Relaxed structures from a DFT study of Ir(cyclo[CCHCHCHCH])(C2H4)2 adsorbed on Al/Ir-terminated IrAl(110)

They can include metastable forms and reference structures, such as a clean host or a free molecule. Learned potentials proposed many of the starting structures, and made any amorphous part.

A slab (Al56C9H12Ir57), relaxed in rev-vdW-DF2 with the first 56 atoms held:
134
Lattice="14.7277 0 0 -4.9092 12.1497 0 0 0 25" pbc="T T F"
Al 3.682 0 6
Al 11.046 0 6
Ir 1.227 0.868 6
Ir 8.591 0.868 6
Al 6.137 1.736 6
Al 13.5 1.736 6
Ir 3.682 2.603 6
Ir 11.046 2.603 6
Al 1.227 3.471 6
Al 8.591 3.471 6
Ir -1.227 4.339 6
Ir 6.137 4.339 6
Al 3.682 5.207 6
Al 11.046 5.207 6
Ir 1.227 6.075 6
Ir 8.591 6.075 6
Al -1.227 6.943 6
Al 6.137 6.943 6
Ir 3.682 7.811 6
Ir 11.046 7.811 6
Al 1.227 8.678 6
Al 8.591 8.678 6
Ir -1.227 9.546 6
Ir 6.137 9.546 6
Al -3.682 10.414 6
Al 3.682 10.414 6
Ir 1.227 11.282 6
Ir 8.591 11.282 6
Al 0 0 8.126
Al 7.364 0 8.126
Ir 4.909 0.868 8.126
Ir 12.273 0.868 8.126
Al 2.455 1.736 8.126
Al 9.819 1.736 8.126
Ir 0 2.603 8.126
Ir 7.364 2.603 8.126
Al 4.909 3.471 8.126
Al 12.273 3.471 8.126
Ir 2.455 4.339 8.126
Ir 9.819 4.339 8.126
Al 0 5.207 8.126
Al 7.364 5.207 8.126
Ir -2.455 6.075 8.126
Ir 4.909 6.075 8.126
Al 2.455 6.943 8.126
Al 9.819 6.943 8.126
Ir 0 7.811 8.126
Ir 7.364 7.811 8.126
Al -2.455 8.678 8.126
Al 4.909 8.678 8.126
Ir 2.455 9.546 8.126
Ir 9.819 9.546 8.126
Al 0 10.414 8.126
Al 7.364 10.414 8.126
Ir -2.455 11.282 8.126
Ir 4.909 11.282 8.126
Ir 1.226 0.874 10.196
Ir 8.59 0.866 10.241
Ir 3.684 2.597 10.192
Ir 11.076 2.586 10.227
Ir -1.227 4.339 10.195
Ir 6.153 4.303 10.225
Ir 1.225 6.07 10.193
Ir 8.606 6.061 10.2
Ir 3.675 7.814 10.196
Ir 11.053 7.809 10.193
Ir -1.223 9.55 10.192
Ir 6.104 9.579 10.22
Ir 1.228 11.283 10.195
Ir 8.576 11.317 10.217
Al 6.144 1.735 10.288
Al 13.518 1.741 10.291
Al 1.227 3.472 10.26
Al 8.581 3.482 10.294
Al 3.675 5.209 10.264
Al 11.05 5.215 10.259
Al -1.224 6.946 10.265
Al 6.137 6.941 10.256
Al 1.222 8.673 10.26
Al 8.595 8.671 10.261
Al -3.677 10.414 10.258
Al 3.666 10.399 10.294
Al -1.236 12.143 10.259
Al 6.14 12.148 10.28
Ir 4.878 0.849 12.26
Al 9.791 1.767 12.302
Ir 0.018 2.625 12.289
Ir 2.434 4.331 12.274
Ir 9.783 4.357 12.324
Ir -2.457 6.087 12.269
Ir 4.909 6.07 12.265
Ir 0.005 7.81 12.272
Ir 7.349 7.807 12.264
Ir 2.415 9.512 12.292
Ir 9.848 9.55 12.264
Ir -2.451 11.272 12.276
Ir 12.27 0.817 12.421
Al 4.856 3.504 12.418
Al 12.293 3.515 12.428
Al 7.426 10.335 12.377
Ir 4.949 11.296 12.413
Al 2.41 12.093 12.4
Al 0.051 0.007 12.455
Al 2.447 1.729 12.511
Ir 7.308 2.56 12.528
Al 0.004 5.229 12.524
Al 7.345 5.243 12.474
Al 2.444 6.913 12.526
Al 9.809 6.964 12.49
Al 4.879 8.641 12.461
Al -2.437 8.683 12.521
Al -0.029 10.391 12.535
C 9.644 0.018 14.449
C 5.835 11.226 14.433
C 7.114 12.029 14.433
C 11.665 1.278 14.497
C 6.358 2.534 14.549
C 10.186 1.404 14.569
H 5.639 1.691 14.553
Ir 9.194 3.038 14.552
H 5.792 3.461 14.745
H 12.329 2.016 14.944
H 8.004 11.636 14.929
H 3.772 11.918 14.896
H 5.793 10.279 14.976
H 10.745 5.229 15.213
C 7.441 2.347 15.557
C 10.69 4.221 15.627
H 11.658 3.728 15.722
H 7.592 1.291 15.82
H 7.277 2.924 16.478
C 9.623 3.859 16.488
H 8.848 4.598 16.72
H 9.744 3.084 17.248

A slab (Al56C9H12Ir57), relaxed in rev-vdW-DF2 with the first 56 atoms held:
134
Lattice="14.7277 0 0 -4.9092 12.1497 0 0 0 25" pbc="T T F"
Al 3.682 0 6
Al 11.046 0 6
Ir 1.227 0.868 6
Ir 8.591 0.868 6
Al 6.137 1.736 6
Al 13.5 1.736 6
Ir 3.682 2.603 6
Ir 11.046 2.603 6
Al 1.227 3.471 6
Al 8.591 3.471 6
Ir -1.227 4.339 6
Ir 6.137 4.339 6
Al 3.682 5.207 6
Al 11.046 5.207 6
Ir 1.227 6.075 6
Ir 8.591 6.075 6
Al -1.227 6.943 6
Al 6.137 6.943 6
Ir 3.682 7.811 6
Ir 11.046 7.811 6
Al 1.227 8.678 6
Al 8.591 8.678 6
Ir -1.227 9.546 6
Ir 6.137 9.546 6
Al -3.682 10.414 6
Al 3.682 10.414 6
Ir 1.227 11.282 6
Ir 8.591 11.282 6
Al 0 0 8.126
Al 7.364 0 8.126
Ir 4.909 0.868 8.126
Ir 12.273 0.868 8.126
Al 2.455 1.736 8.126
Al 9.819 1.736 8.126
Ir 0 2.603 8.126
Ir 7.364 2.603 8.126
Al 4.909 3.471 8.126
Al 12.273 3.471 8.126
Ir 2.455 4.339 8.126
Ir 9.819 4.339 8.126
Al 0 5.207 8.126
Al 7.364 5.207 8.126
Ir -2.455 6.075 8.126
Ir 4.909 6.075 8.126
Al 2.455 6.943 8.126
Al 9.819 6.943 8.126
Ir 0 7.811 8.126
Ir 7.364 7.811 8.126
Al -2.455 8.678 8.126
Al 4.909 8.678 8.126
Ir 2.455 9.546 8.126
Ir 9.819 9.546 8.126
Al 0 10.414 8.126
Al 7.364 10.414 8.126
Ir -2.455 11.282 8.126
Ir 4.909 11.282 8.126
Ir 1.207 0.894 10.242
Ir 8.593 0.873 10.191
Al 6.138 1.746 10.247
Ir 11.045 2.604 10.195
Ir -1.22 4.31 10.204
Ir 6.115 4.376 10.205
Ir 1.25 6.054 10.217
Ir 8.588 6.073 10.197
Ir 3.708 7.801 10.19
Ir 11.043 7.808 10.191
Ir -1.211 9.521 10.197
Ir 6.142 9.543 10.192
Al -3.684 10.406 10.246
Ir 1.232 11.278 10.183
Ir 8.585 11.279 10.192
Al 13.483 1.724 10.28
Ir 3.637 2.639 10.262
Al 1.215 3.465 10.312
Al 8.586 3.475 10.264
Al 3.689 5.215 10.305
Al 11.037 5.206 10.252
Al -1.224 6.948 10.284
Al 6.15 6.95 10.288
Al 1.227 8.679 10.28
Al 8.597 8.677 10.26
Al 3.689 10.427 10.254
Al -1.228 12.145 10.261
Al 6.13 12.148 10.257
Ir 4.966 0.854 12.243
Ir -2.46 11.215 12.244
Ir 12.234 0.84 12.274
Ir 7.37 2.603 12.266
Ir 9.816 4.343 12.272
Ir 12.218 6.064 12.265
Ir 0.022 7.818 12.335
Ir 7.389 7.827 12.275
Ir 9.82 9.535 12.272
Ir 2.493 9.595 12.259
Ir 4.915 11.291 12.273
Ir -0.015 2.6 12.396
Al 4.934 3.453 12.41
Ir 2.372 4.372 12.413
Al -0.128 5.21 12.374
Ir 4.92 6.043 12.41
Al 2.581 7.055 12.374
Al 9.792 12.106 12.425
Al 7.397 0.021 12.534
Al 9.797 1.738 12.526
Al 12.23 3.446 12.461
Al 7.391 5.207 12.493
Al 9.811 6.946 12.535
Al -2.458 8.648 12.484
Al 4.952 8.712 12.463
Al 0.013 10.414 12.452
Al 7.367 10.409 12.521
Al 2.532 1.617 12.551
Ir 1.248 6.244 14.272
C 1.468 4.237 14.446
C 0.743 1.981 14.536
C 0.27 3.335 14.464
C 2.63 3.387 14.531
C 2.218 1.968 14.589
C 4.556 6.126 14.565
H 0.144 1.166 14.944
H -0.662 3.666 14.927
H 3.597 3.711 14.915
H 4.939 5.158 14.92
H 5.266 6.885 14.933
H 2.733 1.264 15.246
C 3.21 6.42 15.199
H -0.886 7.763 15.24
H 3.104 7.503 15.39
C 0.152 7.635 15.549
H 0.712 8.566 15.664
H 3.129 5.87 16.148
C 0.539 6.487 16.293
H -0.202 5.707 16.495
H 1.348 6.545 17.023

A slab (Al56C9H12Ir57), relaxed in rev-vdW-DF2 with the first 56 atoms held:
134
Lattice="14.7277 0 0 -4.9092 12.1497 0 0 0 25" pbc="T T F"
Al 3.682 0 6
Al 11.046 0 6
Ir 1.227 0.868 6
Ir 8.591 0.868 6
Al 6.137 1.736 6
Al 13.5 1.736 6
Ir 3.682 2.603 6
Ir 11.046 2.603 6
Al 1.227 3.471 6
Al 8.591 3.471 6
Ir -1.227 4.339 6
Ir 6.137 4.339 6
Al 3.682 5.207 6
Al 11.046 5.207 6
Ir 1.227 6.075 6
Ir 8.591 6.075 6
Al -1.227 6.943 6
Al 6.137 6.943 6
Ir 3.682 7.811 6
Ir 11.046 7.811 6
Al 1.227 8.678 6
Al 8.591 8.678 6
Ir -1.227 9.546 6
Ir 6.137 9.546 6
Al -3.682 10.414 6
Al 3.682 10.414 6
Ir 1.227 11.282 6
Ir 8.591 11.282 6
Al 0 0 8.126
Al 7.364 0 8.126
Ir 4.909 0.868 8.126
Ir 12.273 0.868 8.126
Al 2.455 1.736 8.126
Al 9.819 1.736 8.126
Ir 0 2.603 8.126
Ir 7.364 2.603 8.126
Al 4.909 3.471 8.126
Al 12.273 3.471 8.126
Ir 2.455 4.339 8.126
Ir 9.819 4.339 8.126
Al 0 5.207 8.126
Al 7.364 5.207 8.126
Ir -2.455 6.075 8.126
Ir 4.909 6.075 8.126
Al 2.455 6.943 8.126
Al 9.819 6.943 8.126
Ir 0 7.811 8.126
Ir 7.364 7.811 8.126
Al -2.455 8.678 8.126
Al 4.909 8.678 8.126
Ir 2.455 9.546 8.126
Ir 9.819 9.546 8.126
Al 0 10.414 8.126
Al 7.364 10.414 8.126
Ir -2.455 11.282 8.126
Ir 4.909 11.282 8.126
Ir 1.207 0.894 10.242
Ir 8.593 0.873 10.191
Al 6.138 1.746 10.247
Ir 11.045 2.604 10.195
Ir -1.22 4.311 10.204
Ir 6.115 4.376 10.206
Ir 1.25 6.054 10.216
Ir 8.588 6.074 10.197
Ir 3.708 7.801 10.19
Ir 11.043 7.808 10.192
Ir -1.211 9.521 10.197
Ir 6.142 9.543 10.192
Al -3.684 10.407 10.247
Ir 1.232 11.278 10.183
Ir 8.585 11.279 10.192
Al 13.483 1.724 10.28
Ir 3.637 2.64 10.263
Al 1.215 3.465 10.313
Al 8.586 3.475 10.264
Al 3.688 5.215 10.305
Al 11.038 5.206 10.252
Al -1.224 6.948 10.285
Al 6.15 6.95 10.288
Al 1.227 8.679 10.28
Al 8.597 8.677 10.26
Al 3.69 10.428 10.253
Al -1.229 12.145 10.261
Al 6.13 12.148 10.257
Ir 4.966 0.854 12.243
Ir -2.46 11.215 12.244
Ir 12.234 0.84 12.274
Ir 7.37 2.604 12.266
Ir 9.816 4.343 12.272
Ir 12.218 6.064 12.266
Ir 0.024 7.818 12.337
Ir 7.389 7.827 12.275
Ir 9.82 9.535 12.272
Ir 2.492 9.595 12.258
Ir 4.915 11.291 12.273
Ir -0.016 2.6 12.396
Al 4.934 3.453 12.411
Ir 2.371 4.372 12.413
Al -0.128 5.21 12.374
Ir 4.92 6.043 12.41
Al 2.582 7.055 12.373
Al 9.792 12.106 12.425
Al 7.397 0.021 12.534
Al 9.797 1.738 12.526
Al 12.23 3.446 12.461
Al 7.39 5.207 12.493
Al 9.811 6.947 12.535
Al -2.458 8.648 12.484
Al 4.952 8.712 12.463
Al 0.013 10.414 12.452
Al 7.367 10.409 12.521
Al 2.531 1.618 12.55
Ir 1.247 6.246 14.271
C 1.466 4.238 14.446
C 0.743 1.982 14.536
C 0.269 3.336 14.464
C 2.629 3.39 14.531
C 2.218 1.97 14.589
C 4.553 6.126 14.565
H 0.145 1.166 14.944
H -0.664 3.666 14.928
H 3.595 3.714 14.915
H 4.937 5.158 14.92
H 5.264 6.885 14.932
H 2.733 1.267 15.245
C 3.208 6.42 15.198
H -0.856 7.813 15.24
H 3.104 7.503 15.391
C 0.178 7.656 15.55
H 0.761 8.572 15.672
H 3.126 5.869 16.147
C 0.534 6.494 16.288
H -0.226 5.73 16.479
H 1.34 6.528 17.024

A slab (Al56C9H12Ir57), relaxed in rev-vdW-DF2 with the first 56 atoms held:
134
Lattice="14.7277 0 0 -4.9092 12.1497 0 0 0 25" pbc="T T F"
Al 3.682 0 6
Al 11.046 0 6
Ir 1.227 0.868 6
Ir 8.591 0.868 6
Al 6.137 1.736 6
Al 13.5 1.736 6
Ir 3.682 2.603 6
Ir 11.046 2.603 6
Al 1.227 3.471 6
Al 8.591 3.471 6
Ir -1.227 4.339 6
Ir 6.137 4.339 6
Al 3.682 5.207 6
Al 11.046 5.207 6
Ir 1.227 6.075 6
Ir 8.591 6.075 6
Al -1.227 6.943 6
Al 6.137 6.943 6
Ir 3.682 7.811 6
Ir 11.046 7.811 6
Al 1.227 8.678 6
Al 8.591 8.678 6
Ir -1.227 9.546 6
Ir 6.137 9.546 6
Al -3.682 10.414 6
Al 3.682 10.414 6
Ir 1.227 11.282 6
Ir 8.591 11.282 6
Al 0 0 8.126
Al 7.364 0 8.126
Ir 4.909 0.868 8.126
Ir 12.273 0.868 8.126
Al 2.455 1.736 8.126
Al 9.819 1.736 8.126
Ir 0 2.603 8.126
Ir 7.364 2.603 8.126
Al 4.909 3.471 8.126
Al 12.273 3.471 8.126
Ir 2.455 4.339 8.126
Ir 9.819 4.339 8.126
Al 0 5.207 8.126
Al 7.364 5.207 8.126
Ir -2.455 6.075 8.126
Ir 4.909 6.075 8.126
Al 2.455 6.943 8.126
Al 9.819 6.943 8.126
Ir 0 7.811 8.126
Ir 7.364 7.811 8.126
Al -2.455 8.678 8.126
Al 4.909 8.678 8.126
Ir 2.455 9.546 8.126
Ir 9.819 9.546 8.126
Al 0 10.414 8.126
Al 7.364 10.414 8.126
Ir -2.455 11.282 8.126
Ir 4.909 11.282 8.126
Al 11.069 0.022 10.244
Ir 1.224 0.865 10.192
Ir 8.595 0.865 10.184
Ir 3.665 2.631 10.205
Ir 11.043 2.614 10.193
Ir -1.226 4.336 10.197
Ir 1.231 6.048 10.208
Ir 8.587 6.081 10.193
Al -1.244 6.931 10.238
Ir 11.044 7.809 10.192
Al 8.598 8.685 10.25
Ir -1.23 9.546 10.186
Ir 6.139 9.55 10.197
Ir 1.253 11.252 10.214
Ir 8.593 11.284 10.192
Al -1.234 12.147 10.239
Al 6.134 1.738 10.253
Al 13.498 1.737 10.257
Al 1.215 3.46 10.281
Al 8.591 3.477 10.252
Ir 6.104 4.388 10.254
Al 3.677 5.217 10.302
Al 11.042 5.21 10.268
Al 6.142 6.965 10.286
Ir 3.68 7.806 10.256
Al 1.228 8.676 10.31
Al -3.684 10.409 10.269
Al 3.694 10.414 10.286
Ir 4.891 0.818 12.229
Ir 4.987 11.355 12.238
Ir 12.293 0.893 12.274
Ir -0.025 2.582 12.274
Ir 7.391 2.603 12.25
Ir 9.813 4.342 12.272
Ir 12.268 6.078 12.272
Ir -0.12 7.791 12.257
Ir 7.42 7.837 12.272
Ir 9.804 9.541 12.269
Ir -2.46 11.286 12.269
Al 7.372 0.026 12.427
Al 2.429 1.717 12.443
Ir 2.487 4.345 12.371
Al 7.39 5.231 12.428
Ir 4.847 6.098 12.435
Al 2.255 6.953 12.432
Ir 2.516 9.598 12.393
Al -0.025 10.383 12.423
Al 9.852 1.77 12.526
Al 4.945 3.37 12.482
Al 12.259 3.485 12.527
Al -0.032 5.166 12.494
Al 9.846 6.941 12.527
Al -2.515 8.69 12.54
Al 5.022 8.771 12.461
Al 7.405 10.46 12.537
Al 9.811 12.128 12.524
Ir 3.581 7.734 14.328
C 4.064 5.754 14.419
C 2.31 10.539 14.354
C 3.104 4.604 14.503
H 2.458 11.647 14.465
C 5.388 5.219 14.623
H 1.307 10.364 14.774
C 3.921 3.452 14.883
C 5.265 3.79 14.905
H 6.244 5.815 14.938
H 4.364 10.263 14.934
H 2.152 4.742 15.027
H 3.522 2.462 15.111
C 3.382 9.784 15.075
H 6.089 3.129 15.168
H 1.182 6.719 15.28
C 1.823 7.532 15.631
H 1.299 8.482 15.742
H 3.168 9.698 16.152
C 2.98 7.245 16.391
H 3.208 6.214 16.662
H 3.398 7.992 17.066

A slab (Al56C9H12Ir57), relaxed in rev-vdW-DF2 with the first 56 atoms held:
134
Lattice="14.7277 0 0 -4.9092 12.1497 0 0 0 25" pbc="T T F"
Al 3.682 0 6
Al 11.046 0 6
Ir 1.227 0.868 6
Ir 8.591 0.868 6
Al 6.137 1.736 6
Al 13.5 1.736 6
Ir 3.682 2.603 6
Ir 11.046 2.603 6
Al 1.227 3.471 6
Al 8.591 3.471 6
Ir -1.227 4.339 6
Ir 6.137 4.339 6
Al 3.682 5.207 6
Al 11.046 5.207 6
Ir 1.227 6.075 6
Ir 8.591 6.075 6
Al -1.227 6.943 6
Al 6.137 6.943 6
Ir 3.682 7.811 6
Ir 11.046 7.811 6
Al 1.227 8.678 6
Al 8.591 8.678 6
Ir -1.227 9.546 6
Ir 6.137 9.546 6
Al -3.682 10.414 6
Al 3.682 10.414 6
Ir 1.227 11.282 6
Ir 8.591 11.282 6
Al 0 0 8.126
Al 7.364 0 8.126
Ir 4.909 0.868 8.126
Ir 12.273 0.868 8.126
Al 2.455 1.736 8.126
Al 9.819 1.736 8.126
Ir 0 2.603 8.126
Ir 7.364 2.603 8.126
Al 4.909 3.471 8.126
Al 12.273 3.471 8.126
Ir 2.455 4.339 8.126
Ir 9.819 4.339 8.126
Al 0 5.207 8.126
Al 7.364 5.207 8.126
Ir -2.455 6.075 8.126
Ir 4.909 6.075 8.126
Al 2.455 6.943 8.126
Al 9.819 6.943 8.126
Ir 0 7.811 8.126
Ir 7.364 7.811 8.126
Al -2.455 8.678 8.126
Al 4.909 8.678 8.126
Ir 2.455 9.546 8.126
Ir 9.819 9.546 8.126
Al 0 10.414 8.126
Al 7.364 10.414 8.126
Ir -2.455 11.282 8.126
Ir 4.909 11.282 8.126
Al 3.686 0.006 10.243
Ir 1.202 0.9 10.241
Ir 8.586 0.866 10.196
Ir 3.684 2.609 10.192
Ir 11.034 2.608 10.246
Ir -1.208 4.325 10.208
Ir 6.139 4.333 10.189
Ir 8.607 6.047 10.223
Ir 1.231 6.074 10.193
Al -1.216 6.953 10.245
Ir 3.683 7.803 10.191
Ir 11.051 7.807 10.181
Al 8.582 8.681 10.24
Ir -1.22 9.54 10.185
Ir 6.131 9.551 10.186
Al 3.67 10.403 10.246
Ir 1.228 11.283 10.193
Al 11.029 0 10.28
Al 6.127 1.73 10.254
Al 13.495 1.744 10.309
Al 1.24 3.486 10.275
Al 8.597 3.472 10.313
Al 3.69 5.208 10.255
Al 11.044 5.21 10.299
Al 6.135 6.943 10.258
Al 1.229 8.678 10.266
Al -3.683 10.419 10.263
Ir 8.567 11.332 10.26
Ir 9.802 9.502 12.242
Ir -2.388 11.278 12.241
Ir 4.909 0.854 12.274
Ir 7.297 2.58 12.274
Ir 2.491 4.367 12.27
Ir -2.398 6.142 12.263
Ir 4.907 6.069 12.27
Ir 0.007 7.815 12.273
Ir 7.367 7.796 12.254
Ir 2.464 9.534 12.266
Ir 4.871 11.214 12.259
Ir 12.271 0.922 12.418
Al 9.686 1.625 12.435
Al 2.494 1.749 12.425
Ir 0 2.619 12.383
Al 12.287 3.586 12.378
Al 7.331 5.199 12.424
Al 9.839 6.952 12.421
Al 7.337 10.384 12.427
Al 4.896 3.462 12.527
Ir 9.822 4.351 12.454
Al 0.044 5.242 12.466
Al 2.461 6.959 12.525
Al 4.908 8.635 12.525
Al -2.439 8.713 12.491
Al 0.031 10.402 12.528
Al 2.41 12.111 12.526
Al -4.819 12.039 12.572
Ir 10.823 2.659 14.348
C 12.67 1.81 14.362
C -0.811 2.64 14.425
C 9.243 5.168 14.425
C 13.068 0.423 14.51
C 0.301 1.733 14.527
C 14.545 0.336 14.595
H 8.152 5.306 14.563
H 9.685 6.165 14.622
H -0.825 3.625 14.896
H 7.528 11.799 14.946
H 1.262 2.028 14.951
H 10.368 0.015 15.13
H -4.619 11.789 15.291
C 9.769 4.151 15.384
C 10.028 0.978 15.519
H 8.939 1.088 15.533
H 8.963 3.674 15.965
H 10.519 4.571 16.076
C 10.824 1.746 16.388
H 11.812 1.39 16.68
H 10.36 2.443 17.086
